Relaxed structures: I41/amd YSi2(103) on Ibam SiSe2(100)

3 cells of YSi2(103) on 2 of SiSe2(100), with [33-1] along [01-1]; the film is strained by +2.5% and −1.3% in the plane and −0.2% along its normal. The learned potential PET-MAD placed the film on the substrate, for up to three pairs of terminations. DFT then relaxed up to 6 Å on each side of the interface, with the rest of the substrate held and the rest of the film rigid, and the same atoms of each slab alone.

The strained slab of I41/amd YSi2(103) alone (48 Si and 24 Y atoms), relaxed in r2SCAN+rVV10:
72
Lattice="5.8508 9.6415 0 -5.8508 9.6415 0 0 0 25.6" pbc="T T F"
Si 0.017 2.915 7.184
Si -1.933 12.556 7.184
Si 1.968 12.556 7.184
Si -3.883 7.066 7.777
Si 0.017 7.066 7.777
Si 3.918 7.066 7.777
Y -3.883 10.414 8.015
Y 0.017 10.414 8.015
Y 3.918 10.413 8.015
Si -1.933 8.156 8.449
Si 1.968 8.156 8.449
Si 0.018 17.798 8.449
Y -1.933 4.789 8.627
Y 1.967 4.789 8.627
Y 0.017 14.431 8.627
Si 0.018 2.503 9.428
Si -1.933 12.144 9.428
Si 1.968 12.144 9.428
Si 0.018 0.197 10.152
Si -1.933 9.838 10.152
Si 1.968 9.838 10.152
Si 0.017 4.315 10.924
Y -3.883 7.618 10.914
Y 0.018 7.618 10.914
Y 3.918 7.619 10.914
Si -1.933 13.957 10.924
Si 1.967 13.957 10.924
Si -1.934 5.397 11.635
Si 1.967 5.397 11.635
Si 0.017 15.039 11.635
Y -3.883 11.717 11.714
Y 0.018 11.717 11.714
Y 3.918 11.718 11.714
Si -1.931 9.464 12.448
Si 1.969 9.464 12.448
Si 0.019 19.105 12.448
Si -1.932 7.207 13.184
Si 1.968 7.207 13.184
Si 0.018 16.849 13.184
Si 0.019 1.644 13.948
Y 0.015 4.917 13.893
Si -1.931 11.285 13.948
Si 1.969 11.285 13.948
Y -1.935 14.558 13.893
Y 1.965 14.558 13.893
Y -3.884 9.078 14.7
Y 0.017 9.078 14.7
Y 3.917 9.078 14.7
Si -3.883 12.338 14.675
Si 0.017 12.338 14.675
Si 3.918 12.338 14.675
Si -1.933 6.802 15.453
Si 1.967 6.802 15.453
Si 0.017 16.444 15.453
Si -1.937 4.492 16.189
Si 1.964 4.492 16.189
Si 0.013 14.134 16.189
Y 0.012 2.221 17.01
Y -1.939 11.862 17.01
Y 1.962 11.862 17.01
Si -1.935 8.537 17.095
Si 1.966 8.537 17.095
Si 0.016 18.178 17.095
Y 0.015 6.244 17.621
Y -1.935 15.886 17.621
Y 1.965 15.886 17.621
Si -3.883 9.595 17.869
Si 0.018 9.595 17.869
Si 3.918 9.595 17.869
Si -1.936 4.126 18.452
Si 1.964 4.126 18.452
Si 0.014 13.768 18.452
